Relaxed structures from a DFT study of the step EtSH → SEt* + H* (EtSH dissociates at a bond to H) on bare Mo(110)

They can include metastable forms, forms that only their symmetry keeps from distorting, and reference structures, such as a clean host or a free molecule. Many lattices were held, and may come from another functional. Learned potentials proposed many of the starting structures, and made any amorphous part.

A slab (2 C, 6 H, 64 Mo and 1 S atoms), relaxed in r2SCAN+rVV10 with the first 32 atoms held:
73
Lattice="10.8912 0 0 -3.6304 10.2683 0 0 0 22" pbc="T T F"
Mo 0.908 1.284 4.75
Mo 3.63 1.284 4.75
Mo 6.353 1.284 4.75
Mo 9.076 1.284 4.75
Mo 0 3.851 4.75
Mo 2.723 3.851 4.75
Mo 5.446 3.851 4.75
Mo 8.168 3.851 4.75
Mo -0.908 6.418 4.75
Mo 1.815 6.418 4.75
Mo 4.538 6.418 4.75
Mo 7.261 6.418 4.75
Mo -1.815 8.985 4.75
Mo 0.908 8.985 4.75
Mo 3.63 8.985 4.75
Mo 6.353 8.985 4.75
Mo 0 0 6.973
Mo 2.723 0 6.973
Mo 5.446 0 6.973
Mo 8.168 0 6.973
Mo -0.908 2.567 6.973
Mo 1.815 2.567 6.973
Mo 4.538 2.567 6.973
Mo 7.261 2.567 6.973
Mo -1.815 5.134 6.973
Mo 0.908 5.134 6.973
Mo 3.63 5.134 6.973
Mo 6.353 5.134 6.973
Mo -2.723 7.701 6.973
Mo 0 7.701 6.973
Mo 2.723 7.701 6.973
Mo 5.446 7.701 6.973
Mo 0.883 1.263 9.166
Mo 3.618 1.288 9.21
Mo 6.343 1.291 9.207
Mo 9.073 1.286 9.201
Mo 0.005 3.846 9.211
Mo 2.727 3.847 9.196
Mo 8.174 3.849 9.192
Mo 5.437 3.861 9.21
Mo -0.898 6.411 9.207
Mo 1.821 6.414 9.211
Mo 4.549 6.45 9.163
Mo 7.266 6.416 9.206
Mo -1.812 8.98 9.206
Mo 0.912 8.98 9.192
Mo 3.627 8.987 9.201
Mo 6.354 8.985 9.204
Mo 1.772 2.54 11.34
Mo 9.975 2.561 11.331
Mo -1.804 5.113 11.328
Mo 6.354 5.142 11.311
Mo 3.639 5.182 11.337
Mo 0.022 7.698 11.328
Mo 2.726 7.709 11.331
Mo 5.451 7.702 11.32
Mo 8.164 7.703 11.325
Mo -0.914 10.263 11.31
Mo 4.563 10.25 11.32
Mo 7.26 10.26 11.321
Mo 5.444 0.001 11.351
Mo 4.56 2.554 11.421
Mo 7.261 2.568 11.351
Mo 0.858 5.169 11.37
H 5.842 1.648 12.514
S 3.068 3.614 13.085
H 5.529 3.642 14.753
C 3.378 3.534 14.907
H 4.734 5.215 14.924
H 3.334 2.47 15.15
C 4.707 4.17 15.244
H 2.531 4.048 15.365
H 4.867 4.135 16.325

A slab (2 C, 6 H, 64 Mo and 1 S atoms), relaxed in rev-vdW-DF2 with the first 32 atoms held:
73
Lattice="10.8912 0 0 -3.6304 10.2683 0 0 0 22" pbc="T T F"
Mo 0.908 1.284 4.75
Mo 3.63 1.284 4.75
Mo 6.353 1.284 4.75
Mo 9.076 1.284 4.75
Mo 0 3.851 4.75
Mo 2.723 3.851 4.75
Mo 5.446 3.851 4.75
Mo 8.168 3.851 4.75
Mo -0.908 6.418 4.75
Mo 1.815 6.418 4.75
Mo 4.538 6.418 4.75
Mo 7.261 6.418 4.75
Mo -1.815 8.985 4.75
Mo 0.908 8.985 4.75
Mo 3.63 8.985 4.75
Mo 6.353 8.985 4.75
Mo 0 0 6.973
Mo 2.723 0 6.973
Mo 5.446 0 6.973
Mo 8.168 0 6.973
Mo -0.908 2.567 6.973
Mo 1.815 2.567 6.973
Mo 4.538 2.567 6.973
Mo 7.261 2.567 6.973
Mo -1.815 5.134 6.973
Mo 0.908 5.134 6.973
Mo 3.63 5.134 6.973
Mo 6.353 5.134 6.973
Mo -2.723 7.701 6.973
Mo 0 7.701 6.973
Mo 2.723 7.701 6.973
Mo 5.446 7.701 6.973
Mo 0.882 1.265 9.161
Mo 3.618 1.29 9.207
Mo 6.343 1.291 9.201
Mo 9.074 1.286 9.196
Mo 0.005 3.846 9.205
Mo 2.729 3.846 9.191
Mo 8.174 3.849 9.186
Mo 5.435 3.861 9.207
Mo -0.899 6.412 9.201
Mo 1.821 6.415 9.205
Mo 4.548 6.449 9.158
Mo 7.265 6.415 9.201
Mo -1.811 8.981 9.201
Mo 0.911 8.98 9.186
Mo 3.627 8.986 9.196
Mo 6.354 8.985 9.2
Mo 1.769 2.545 11.331
Mo 7.267 2.568 11.343
Mo 9.974 2.56 11.325
Mo -1.809 5.116 11.323
Mo 6.356 5.144 11.303
Mo 3.634 5.183 11.33
Mo 0.018 7.701 11.323
Mo 2.727 7.71 11.325
Mo 5.451 7.703 11.316
Mo 8.165 7.703 11.318
Mo -0.916 10.261 11.302
Mo 1.816 10.264 11.344
Mo 4.562 10.251 11.312
Mo 7.26 10.26 11.317
Mo 4.567 2.549 11.409
Mo 0.853 5.173 11.352
H 5.843 1.647 12.518
S 3.091 3.595 13.08
H 5.561 3.641 14.774
C 3.399 3.51 14.915
H 4.74 5.216 14.943
H 3.364 2.436 15.155
C 4.722 4.162 15.262
H 2.535 4.016 15.372
H 4.878 4.128 16.353

A slab (2 C, 6 H, 64 Mo and 1 S atoms), relaxed in PBEsol with the first 32 atoms held:
73
Lattice="10.8912 0 0 -3.6304 10.2683 0 0 0 22" pbc="T T F"
Mo 0.908 1.284 4.75
Mo 3.63 1.284 4.75
Mo 6.353 1.284 4.75
Mo 9.076 1.284 4.75
Mo 0 3.851 4.75
Mo 2.723 3.851 4.75
Mo 5.446 3.851 4.75
Mo 8.168 3.851 4.75
Mo -0.908 6.418 4.75
Mo 1.815 6.418 4.75
Mo 4.538 6.418 4.75
Mo 7.261 6.418 4.75
Mo -1.815 8.985 4.75
Mo 0.908 8.985 4.75
Mo 3.63 8.985 4.75
Mo 6.353 8.985 4.75
Mo 0 0 6.973
Mo 2.723 0 6.973
Mo 5.446 0 6.973
Mo 8.168 0 6.973
Mo -0.908 2.567 6.973
Mo 1.815 2.567 6.973
Mo 4.538 2.567 6.973
Mo 7.261 2.567 6.973
Mo -1.815 5.134 6.973
Mo 0.908 5.134 6.973
Mo 3.63 5.134 6.973
Mo 6.353 5.134 6.973
Mo -2.723 7.701 6.973
Mo 0 7.701 6.973
Mo 2.723 7.701 6.973
Mo 5.446 7.701 6.973
Mo 0.881 1.263 9.137
Mo 4.549 6.451 9.135
Mo 3.616 1.288 9.183
Mo 6.343 1.29 9.177
Mo 9.073 1.286 9.173
Mo 0.005 3.845 9.182
Mo 2.729 3.845 9.167
Mo 8.173 3.849 9.163
Mo 5.436 3.863 9.184
Mo -0.899 6.412 9.178
Mo 1.822 6.415 9.182
Mo 7.265 6.415 9.179
Mo -1.812 8.981 9.179
Mo 0.911 8.981 9.163
Mo 3.627 8.986 9.173
Mo 6.354 8.985 9.177
Mo 1.772 2.55 11.282
Mo 7.267 2.567 11.289
Mo 9.976 2.561 11.273
Mo -1.807 5.117 11.269
Mo 6.356 5.145 11.252
Mo 0.853 5.172 11.299
Mo 3.631 5.179 11.282
Mo 0.019 7.7 11.268
Mo 2.726 7.708 11.273
Mo 5.449 7.703 11.261
Mo 8.165 7.703 11.264
Mo -0.917 10.26 11.25
Mo 1.817 10.264 11.288
Mo 4.56 10.252 11.26
Mo 7.259 10.262 11.262
Mo 4.568 2.548 11.358
H 5.855 1.638 12.433
S 3.101 3.586 13.003
H 5.524 3.631 14.722
C 3.365 3.519 14.827
H 4.713 5.213 14.868
H 3.313 2.447 15.079
C 4.68 4.16 15.195
H 2.493 4.036 15.262
H 4.82 4.132 16.29
